Relaxed crystal structures

SmBN2 (R-3c), relaxed in r2SCAN:
{"group": "R-3c", "cell": {"a": 11.997, "c": 6.812}, "sites": [["Sm", "18e", 0.4544, 0, 0.25], ["B", "18e", 0.1203, 0, 0.25], ["N", "18e", 0.2428, 0, 0.25], ["N", "18e", 0.8764, 0, 0.25]]}

TiTcN2 (Pmmn), relaxed in r2SCAN:
{"group": "Pmmn", "origin": 2, "cell": {"a": 2.876, "b": 5.399, "c": 4.909}, "sites": [["Ti", "2a", 0.25, 0.25, 0.0777], ["Tc", "2b", 0.25, 0.75, 0.4144], ["N", "4e", 0.25, 0.5027, 0.7485]]}
